Relaxed point defects in Ti2MoSn (P4/mmm)

Each is one defect in a periodic cell, named by the atoms that it adds and removes. Nearby atoms may have rearranged, and its site needn't be the most stable one. Unless it was free, the lattice is the bulk crystal's, which may come from another functional.

One interstitial He atom (HeMo4Sn4Ti8), relaxed in r2SCAN with the lattice free:
17
Lattice="0 -6.7525 0 6.7526 6.7525 0 -16.8814 -16.8814 6.2209" pbc="T T T"
Mo 1.688 -5.006 0
Mo 1.688 -1.63 0
Mo 5.064 -1.63 0
Mo 5.064 1.746 0
Ti 0 -6.695 1.267
Ti -3.376 -10.07 1.39
Ti -3.376 -6.694 1.427
Ti 0 -3.318 1.427
He -6.753 -13.445 3.11
Sn -4.99 -11.684 3.11
Sn -4.99 -8.457 3.11
Sn -1.762 -8.457 3.11
Sn -1.763 -4.931 3.11
Ti -10.129 -16.823 4.831
Ti -10.129 -13.447 4.794
Ti -6.753 -10.071 4.794
Ti -6.753 -13.447 4.954
